Relaxed structures: amorphous Ge27S56Te17

A learned potential made each cell by melting and quenching, and DFT then relaxed it at 0 K.

A cell of the glass, with its volume free (Ge27S56Te17), relaxed in r2SCAN+rVV10:
100
Lattice="14.4065 0 0 0 14.4065 0 0 0 14.4065" pbc="T T T"
Te 9.265 9.526 0.488
Ge 9.975 13.173 0.493
Ge 6.722 0.159 0.835
S 0.556 5.06 0.824
S 10.462 0.904 0.932
S 7.861 12.635 0.924
S 14.272 10.058 1.075
Ge 1.781 11.274 1.097
S 4.862 13.324 1.195
Ge 3.047 0.152 1.335
S 11.849 4.041 1.617
S 3.412 9.816 1.615
S 11.448 11.923 1.646
Te 8.938 5.65 1.651
Ge 6.828 7.024 1.815
S 14.331 1.546 2.165
Ge 13.942 3.749 2.29
S 1.571 13.131 2.331
S 7.217 1.695 2.423
S 3.465 2.021 2.494
S 6.896 9.215 2.491
Ge 9.321 1.042 2.855
Ge 14.354 9.088 3.05
S 1.614 7.556 3.345
Te 5.283 5.708 3.442
S 12.68 7.622 3.405
Ge 11.037 12.591 3.742
S 9.047 13.52 3.952
S 10.467 2.402 4.217
S 0.015 4.162 4.424
S 12.779 13.82 4.384
S 4.933 13.884 4.55
Ge 3.692 1.317 4.579
S 0.136 10.615 4.692
Te 7.461 8.869 4.81
Te 14.373 6.57 4.85
S 10.766 10.722 4.961
Te 4.983 7.785 5.248
S 1.779 1.065 5.699
S 4.325 3.193 5.667
S 7.531 1.618 5.865
Ge 12.704 10.495 6.026
Ge 9.72 1.782 6.258
Ge 12.426 13.899 6.594
Ge 5.388 13.456 6.682
S 7.478 12.722 6.78
Ge 2.497 2.82 6.921
S 12.559 8.483 6.989
Te 1.932 8.914 7.001
S 1.424 4.782 7.152
S 10.329 14.221 7.194
S 13.601 1.258 7.273
S 10.419 3.507 7.476
S 4.422 11.571 7.486
Te 6.225 4.665 7.634
S 13.135 12.022 7.6
Ge 6.66 2.086 7.87
S 7.633 9.306 8.106
Ge 6.539 11.252 8.144
S 4.955 0.634 8.188
Te 3.891 8.02 8.735
Te 14.197 8.738 8.82
S 2.636 2.426 9.123
Ge 1.173 4.108 9.324
Ge 13.548 1.256 9.507
S 8.056 1.523 9.487
Ge 9.359 3.342 9.486
Te 7.881 5.459 9.674
S 13.506 3.479 9.815
S 10.346 10.642 9.926
Ge 8.225 10.006 10.177
S 6.807 11.721 10.313
S 11.847 0.211 10.503
S 0.773 0.105 10.565
Te 2.537 9.566 10.629
S 1.72 5.641 10.831
S 10.506 3.196 11.315
Te 5.232 4.402 11.305
S 7.762 8.25 11.455
S 13.31 11.358 11.53
Ge 13.463 13.591 11.672
Ge 11.125 11.066 11.989
Te 2.626 4.015 12.372
S 3.04 8.235 12.574
S 10.078 12.924 12.663
Te 6.881 1.109 12.884
S 13.494 2.685 12.99
S 11.966 6.049 12.996
Te 9.709 4.911 13.178
S 10.992 9.231 13.234
S 5.808 10.769 13.361
S 2.347 11.667 13.388
Ge 7.129 8.959 13.474
Te 6.631 3.793 13.607
S 2.312 1.026 13.821
Ge 3.791 9.967 13.797
S 13.583 13.708 13.905
Ge 13.02 4.555 14.167
S 5.828 7.286 14.204
Ge 0.116 1.284 14.361

A cell of the glass, with its volume free (Ge27S56Te17), relaxed in r2SCAN+rVV10:
100
Lattice="14.3822 0 0 0 14.3822 0 0 0 14.3822" pbc="T T T"
S 0.251 9.19 0.035
Te 4.445 9.836 0.05
S 11.157 8.637 0.227
Te 7.412 8.23 0.253
Ge 13.857 11.197 0.58
S 1.441 12.275 0.62
S 8.848 3.311 0.741
Te 9.788 6.683 0.665
Te 8.313 10.755 0.768
Ge 13.107 7.856 0.936
S 10.568 14.289 0.865
Ge 6.981 2.124 1.342
Ge 0.303 4.674 1.259
S 13.659 0.563 1.942
S 7.268 14.354 1.914
S 3.07 0.679 2.172
S 2.108 5.646 2.185
Te 4.523 11.474 2.224
Ge 1.199 13.874 2.183
S 12.839 11.292 2.536
Ge 9.35 0.236 2.711
S 13.633 4.11 3.148
S 12.866 7.537 3.142
S 1.716 9.505 3.144
S 6.231 3.139 3.174
Te 7.037 10.818 3.206
Te 9.253 5.711 3.555
S 9.8 2.161 3.71
Ge 0.272 11.08 3.842
Ge 1.118 4.948 4.055
S 10.01 13.076 4.201
Ge 0.253 8.283 4.284
S 1.216 13.019 4.259
Te 9.564 8.296 4.571
Ge 7.804 2.538 4.678
S 2.092 3.252 5.16
S 1.207 6.676 5.477
Te 5.256 9.199 5.489
S 13.91 9.963 5.616
S 7.129 0.591 5.65
Ge 9.126 14.047 6.036
S 13.767 1.031 6.051
Te 8.155 4.641 6.054
Te 7.767 8.462 6.555
Ge 0.525 2.832 6.715
S 13.433 4.516 6.706
S 3.28 14.303 6.735
S 10.098 1.353 7.099
S 4.958 3.182 7.228
S 8.756 12.347 7.467
Ge 12.174 0.847 7.605
S 12.495 13.01 7.846
Ge 3.518 1.691 8.08
Te 4.328 9.62 8.058
S 11.005 9.771 8.075
S 10.807 5.79 8.335
S 14.015 8.066 8.269
S 5.466 11.733 8.543
Ge 10.662 11.95 8.556
Ge 3.822 13.215 8.629
S 1.541 2.558 8.684
Ge 12.523 4.347 8.709
S 6.478 5.898 8.781
S 2.67 6.39 8.846
Ge 5.868 3.809 9.152
S 12.282 2.219 9.406
S 7.73 2.617 9.505
Ge 12.511 9.097 9.571
Ge 0.613 6.721 9.722
S 1.984 12.464 9.657
S 4.424 0.638 9.838
S 13.915 4.877 10.37
Ge 10.385 6.433 10.432
S 13.728 10.689 10.558
S 4.301 3.748 10.778
Ge 3.618 5.877 10.813
S 8.639 7.799 10.774
S 10.219 12.054 10.759
Ge 6.914 6.419 10.903
Te 2.814 10.641 11.014
S 12.847 14.215 11.202
S 11.896 7.842 11.295
Ge 8.632 3.401 11.407
S 10.589 4.508 11.555
S 5.067 7.399 11.643
Ge 12.311 12.09 11.573
S 1.103 7.651 11.706
S 9.092 1.369 12.215
Te 0.567 0.174 12.272
Te 5.185 11.402 12.261
S 7.229 4.813 12.446
S 1.999 5.929 12.379
Te 5.235 2.432 13.833
S 12.151 2.773 13.801
S 12.059 11.793 13.766
Ge 10.161 1.795 14.145
Ge 13.933 1.498 14.297
S 13.474 5.926 14.255
Te 3.995 0.087 14.357
S 1.142 3.076 14.358

A cell of the glass, with its volume free (Ge27S56Te17), relaxed in r2SCAN+rVV10:
100
Lattice="14.3381 0 0 0 14.3381 0 0 0 14.3381" pbc="T T T"
Ge 3.097 5.467 0.194
S 3.107 7.691 0.205
S 6.837 6.843 0.267
S 5.776 10.064 0.515
S 9.414 9.629 0.728
S 6.459 14.079 1.046
S 1.18 4.697 1.058
Ge 5.129 8.02 1.082
S 4.687 4.544 1.439
S 8.496 2.515 1.486
Te 0.536 13.432 1.677
Te 10.186 6.019 2.01
Ge 8.139 0.46 2.328
Te 14.077 8.464 2.447
Te 10.125 13.096 2.481
S 11.751 2.225 2.821
Ge 9.94 3.54 2.845
Te 8.705 10.796 2.782
Ge 5.305 14.241 2.943
S 3.575 1.293 2.991
S 5.078 7.779 3.305
Ge 4.499 5.625 3.371
S 4.19 12.362 3.363
Ge 2.361 13.742 3.401
Te 1.649 10.066 3.548
S 8.721 6.895 3.732
S 0.604 2.577 3.784
Te 12.067 9.265 4.143
Te 13.227 13.208 4.138
S 2.455 5.812 4.205
S 6.998 0.515 4.292
S 6.01 4.421 4.461
Ge 12.859 3.03 4.616
Te 12.851 5.688 4.656
S 9.246 3.545 4.985
Ge 1.742 3.898 5.107
Ge 9.382 5.718 5.5
Te 1.192 13.434 5.68
Te 6.635 11.77 5.913
Te 1.244 8.811 5.97
S 13.367 9.609 6.239
S 3.334 2.699 6.303
Te 10.15 0.596 6.357
Te 5.21 9.311 6.422
Ge 5.13 4.157 6.45
S 11.356 6.074 6.499
S 10.328 10.914 6.632
S 0.592 4.62 6.905
Te 11.82 12.726 6.925
Te 12.382 2.029 6.971
S 7.834 6.358 6.983
S 4.101 5.788 7.553
S 6.49 3.018 7.765
Ge 2.506 4.23 8.043
Te 8.302 12.128 7.986
S 3.727 12.07 8.123
Ge 7.711 4.745 8.528
S 5.484 8.978 8.764
S 9.783 3.995 8.898
S 6.527 13.931 9.003
S 9.814 7.685 9.416
S 2.797 13.349 9.431
S 10.213 0.384 9.704
S 2.979 2.859 9.748
S 13.376 8.573 9.696
Ge 4.123 10.497 9.655
S 1.649 6.037 9.878
S 6.665 5.911 10.134
S 14.021 12.491 10.079
Ge 9.443 2.397 10.421
S 2.197 9.699 10.522
S 12.347 5.272 10.576
Ge 11.333 8.76 10.648
Ge 14.013 6.734 10.748
S 10.734 10.89 10.697
Ge 6.908 0.294 11.018
S 7.32 2.503 11.023
Ge 8.385 7.039 11.022
Ge 2.166 4.273 11.248
S 5.276 11.412 11.323
Ge 1.125 11.438 11.447
Ge 3.937 13.173 11.403
Ge 12.55 11.819 11.614
S 7.685 9.008 11.822
Ge 10.27 0.127 11.941
S 4.991 0.575 12.203
S 0.408 3.305 12.16
S 10.574 2.321 12.36
S 9.129 5.404 12.389
Ge 11.276 5.905 12.44
S 8.294 13.562 12.475
S 3.87 4.681 12.586
S 11.388 8.099 12.786
S 13.909 10.565 12.848
S 2.247 12.802 12.806
S 0.371 6.999 12.862
S 11.881 13.407 13.031
Ge 14.268 4.946 13.603
Ge 7.544 8.91 14.065
S 12.12 4.752 14.179

A cell of the glass, with its volume free (Ge27S56Te17), relaxed in r2SCAN+rVV10:
100
Lattice="14.2903 0 0 0 14.2903 0 0 0 14.2903" pbc="T T T"
Ge 8.376 13.409 0.01
Ge 1.181 5.898 0.146
S 9.394 8.547 0.113
Ge 7.615 1.901 0.246
Ge 8.421 10.535 0.385
Ge 2.287 12.843 0.486
S 11.665 5.702 0.662
Ge 4.617 6.095 0.83
S 0.626 3.856 0.891
S 6.681 0.093 1.107
Ge 7.544 7.847 1.218
S 9.579 12.141 1.402
S 6.63 9.859 1.522
S 2.393 0.415 1.716
S 8.495 3.329 1.696
S 0.695 7.42 1.734
S 1.907 10.997 1.674
Ge 12.989 4.357 1.862
S 12.933 12.831 1.882
S 4.229 7.921 2.017
Te 4.575 3.94 2.225
S 12.102 2.371 2.356
Te 11.583 8.861 2.855
S 7.99 6.638 3.02
Ge 0.243 11.691 3.01
Ge 2.464 7.208 3.175
S 9.959 0.441 3.616
Ge 8.606 2.196 3.602
S 4.753 12.712 3.719
S 9.671 9.919 3.848
Ge 2.864 13.921 3.753
S 12.87 5.211 3.942
Te 2.732 4.829 4.113
S 6.513 1.751 4.321
Ge 11.696 3.33 4.337
Te 13.562 9.791 4.498
Ge 8.391 8.213 4.567
S 1.088 12.925 4.677
S 2.959 1.597 4.817
S 9.569 3.867 4.767
Ge 6.157 13.904 5.001
S 6.592 9.357 5.233
Te 2.651 8.79 5.267
S 7.844 12.525 5.361
Ge 9.467 14.036 5.708
S 12.649 2.072 5.923
Te 5.014 7.703 6.051
S 9.267 6.911 6.193
S 11.279 12.893 6.294
Te 13.859 6.729 6.727
Ge 4.001 1.476 6.792
S 5.053 3.431 6.993
S 5.278 13.997 7.061
Te 0.818 4.283 7.248
Te 10.723 8.427 7.414
Te 8.84 1.514 7.489
S 9.227 10.286 7.454
Ge 11.364 2.101 7.782
Ge 11.23 13.055 8.538
S 2.694 1.622 8.606
S 11.813 4.087 8.659
Te 8.254 4.964 8.723
Ge 3.795 3.563 8.842
S 2.363 5.257 8.889
S 12.548 11.359 9.134
S 12.315 0.625 9.161
Te 13.937 7.729 9.251
Te 2.191 8.925 9.296
Ge 8.718 10.82 9.56
S 6.488 11.05 9.734
S 9.332 12.992 9.704
S 3.175 12.592 10.096
Te 7.765 7.118 10.247
Te 4.955 7.438 10.204
S 8.759 3.306 10.494
S 5.12 3.847 10.598
Ge 10.851 4.036 10.678
Te 1.532 11.019 11.031
S 9.9 9.659 11.067
Ge 11.714 10.972 11.178
S 6.032 0.15 11.272
S 11.003 6.171 11.379
Te 5.684 9.669 11.556
Ge 5.097 2.061 11.93
Ge 4.031 13.585 11.877
S 13.262 9.543 12.033
S 12.169 3.133 12.263
S 3.071 1.277 12.412
S 0.054 6.283 12.546
S 11.658 12.77 12.541
Ge 12.388 5.28 12.884
S 7.756 11.773 12.927
S 0.694 13.222 13.228
S 9.25 0.923 13.344
S 3.154 5.939 13.419
S 6.198 3.24 13.484
S 4.165 12.295 13.71
S 6.533 6.538 14.026
S 13.085 9.898 14.052
Ge 13.198 12.14 14.064

A cell of the glass, with its volume free (Ge27S56Te17), relaxed in r2SCAN+rVV10:
100
Lattice="14.3388 0 0 0 14.3388 0 0 0 14.3388" pbc="T T T"
S 6.454 0.934 0.035
S 12.78 11.667 0.034
S 11.593 0.538 0.211
S 3.889 7.247 0.162
S 10.402 3.601 0.359
Ge 13.422 13.72 0.649
Ge 4.76 13.891 0.601
Te 7.324 11.305 0.695
Ge 2.822 5.468 0.959
Ge 11.054 5.623 1.044
S 1.977 11.539 1.176
S 13.987 2.986 1.332
S 9.127 6.683 1.365
Ge 11.854 2.342 1.467
S 0.904 6.471 1.479
S 5.474 12.22 1.876
S 3.281 0.564 1.981
S 3.904 4.28 2.489
Ge 14.083 4.869 2.534
Te 9.312 12.42 2.471
Ge 1.897 13.267 2.614
S 7.928 3.579 2.665
Te 11.964 9.514 2.682
S 14.056 13.87 2.774
S 12.039 5.612 3.031
S 6.28 7.054 3.047
S 7.942 14.251 3.275
Ge 9.028 1.853 3.585
S 11.274 1.91 3.586
Te 0.379 9.634 3.625
Ge 4.743 5.73 3.959
S 7.978 9.726 4.301
S 0.8 4.785 4.475
S 2.376 1.821 4.601
S 11.271 8.517 4.718
S 2.374 12.493 4.661
Ge 7.683 4.263 4.773
S 3.222 7.145 4.769
Ge 7.404 7.647 4.892
S 8.972 6.058 5.194
Te 10.523 12.539 5.401
Te 0.245 2.689 5.493
S 5.57 4.329 5.481
Ge 9.843 10.038 5.527
S 8.555 2.446 5.729
Ge 2.649 0.041 5.899
Te 0.162 8.307 5.88
Te 13.302 12.227 5.9
Ge 4.246 7.826 6.639
S 4.758 14.292 6.662
S 6.426 7.563 6.911
S 3.662 9.966 6.851
Te 12.288 4.665 7.152
S 9.629 9.267 7.622
Te 0.877 0.075 7.841
Te 11.923 1.981 7.754
Te 13.821 10.402 7.762
S 0.145 5.373 7.886
S 3.309 6.344 8.044
S 6.827 11.843 8.14
Ge 4.845 10.758 8.591
Te 9.379 1.893 8.724
Ge 8.735 10.879 8.879
S 10.22 12.574 8.888
Ge 4.33 14.285 8.879
Te 2.517 1.688 9.425
S 3.434 12.285 9.383
Ge 14.295 6.057 10.022
Ge 3.487 7.215 10.079
Te 6.518 0.233 10.264
S 12.29 6.969 10.309
Te 5.208 9.081 10.486
S 8.529 9.651 10.731
S 1.39 7.661 10.758
S 6.11 2.506 10.95
Ge 10.572 13.546 10.886
S 9.794 1.308 11.051
S 4.667 5.586 11.136
S 12.802 13.73 11.124
S 12.159 10.166 11.21
S 0.223 4.349 11.424
Te 12.389 3.32 11.491
S 9.327 6.028 11.947
S 1.115 11.345 11.93
Ge 11.548 5.713 12.019
Ge 10.111 10.481 12.049
Ge 13.284 11.812 12.19
S 9.576 12.567 12.597
S 3.978 13.227 12.921
Ge 5.495 2.547 13.128
Ge 5.365 6.215 13.165
S 6.753 8.007 13.309
S 2.437 4.177 13.493
S 3.3 2.362 13.611
Ge 8.86 7.415 13.623
Ge 1.933 12.654 13.558
S 0.697 0.168 13.668
S 12.399 6.59 13.893
S 6.393 4.434 14.008
S 9.936 9.368 13.959

A cell of the glass, with its volume free (Ge27S56Te17), relaxed in r2SCAN+rVV10:
100
Lattice="14.434 0 0 0 14.434 0 0 0 14.434" pbc="T T T"
S 1.14 11.401 0.075
Ge 13.052 3.609 0.507
S 10.098 0.913 0.591
Te 3.884 7.775 0.686
S 0.806 4.071 0.793
S 1.615 0.557 1.025
S 9.564 7.628 1.078
Te 4.891 5.287 1.213
Ge 10.607 5.661 1.378
Ge 10.169 13.26 1.403
S 12.851 9.603 1.539
Ge 6.772 13.719 1.643
S 9.085 4.054 1.66
Te 1.506 7.813 1.975
S 5.001 12.447 2.045
S 6.645 1.496 2.066
Ge 10.357 2.318 2.3
Ge 11.208 8.377 2.423
S 12.075 13.124 2.539
S 12.459 3.002 2.58
S 8.45 12.744 2.748
S 11.949 6.34 3.041
Ge 12.341 11.008 3.214
S 5.649 5.477 3.492
S 2.228 9.42 3.681
S 10.525 9.874 3.931
S 9.78 1.236 4.183
Te 3.894 2.251 4.187
Te 6.621 1.604 4.458
Te 5.365 12.081 4.49
Te 2.801 13.141 4.705
S 13.858 11.431 4.769
Te 3.8 5.031 4.963
S 0.619 2.195 5.247
Te 8.372 4.588 5.231
Ge 0.569 9.517 5.227
Te 9.715 6.92 5.448
S 13.743 7.773 5.468
Te 4.649 8.165 5.693
Ge 10.03 2.734 5.902
S 12.109 3.49 6.034
Ge 2.48 1.741 6.384
S 12.309 14.237 6.495
Ge 13.35 1.755 6.643
S 2.632 14.005 6.935
S 1.586 10.451 7.016
S 6.046 2.232 7.521
Te 6.114 6.702 7.538
S 9.479 1.309 7.584
Ge 3.331 9.23 7.646
Ge 14.264 6.786 7.716
S 7.918 11.542 7.744
Te 8.541 7.876 7.762
Te 5.654 12.384 7.842
S 11.987 6.126 8.02
S 2.642 3.236 8.051
Ge 7.966 2.507 8.69
Ge 12.813 14.107 8.7
S 14.069 1.55 8.754
S 8.357 4.69 8.865
S 4.546 10.607 8.976
S 13.674 12.063 8.988
Ge 4.492 2.539 9.095
S 2.904 7.679 9.224
S 13.76 8.622 9.155
S 10.554 10.124 9.54
Ge 8.456 10.862 9.828
S 4.296 0.572 10.135
Ge 12.142 5.573 10.124
Ge 1.154 8.579 10.332
S 5.032 4.22 10.423
Ge 11.971 11.645 10.392
S 7.241 9.105 10.527
Te 11.014 14.052 10.527
S 11.228 3.493 10.592
S 7.753 1.539 10.688
Ge 9.419 4.747 10.863
S 1.945 10.511 11.13
Te 0.103 5.241 11.155
S 10.435 6.695 11.171
S 8.031 12.549 11.204
Ge 6.551 3.143 11.687
S 2.005 2.246 12.13
S 0.389 13.613 12.075
S 0.805 7.29 12.15
S 12.747 10.491 12.172
Ge 3.885 1.061 12.274
Ge 0.327 11.385 12.38
S 7.964 4.602 12.568
Te 8.379 8.721 12.612
S 3.863 13.466 13.181
S 5.436 2.259 13.388
Ge 8.121 11.97 13.38
S 13.233 1.913 13.515
Ge 1.73 13.439 13.858
S 7.132 13.886 13.897
S 11.863 5.229 14.019
S 6.986 10.172 13.983
Ge 0.938 2.16 14.08
S 10.258 11.891 14.075
